Relaxed structures from a DFT study of the gas-phase oxidative addition PtCl2(CO) + SiH4 → PtH(SiH3)Cl2(CO)

They can include metastable forms and fragments. Learned potentials proposed many of the starting structures.

A free molecule (1 C, 2 Cl, 4 H, 1 O, 1 Pt and 1 Si atoms, singlet), relaxed in ωB97X-D3(BJ):
10
pbc="F F F"
Pt 0.79 -0.222 -0.574
C 1.745 0.848 0.672
O 2.312 1.47 1.424
Cl 2.59 -1.668 -0.569
Cl -0.394 -1.527 -2.019
H -0.238 0.941 -0.9
Si -1.408 0.032 0.312
H -2.483 0.371 -0.639
H -1.583 -1.305 0.914
H -1.332 1.062 1.379

An intermediate (1 C, 2 Cl, 4 H, 1 O, 1 Pt and 1 Si atoms, singlet), relaxed in ωB97X-D3(BJ):
10
pbc="F F F"
Pt -0.627 0.437 0.418
C -1.334 0.004 2.198
O -1.725 -0.26 3.219
Cl 0.959 1.822 1.33
Cl -2.175 -0.925 -0.588
Si 1.027 -0.331 -1.229
H 1.419 -1.438 -0.331
H 2.143 0.607 -1.456
H -0.141 0.918 -1.067
H 0.453 -0.833 -2.493
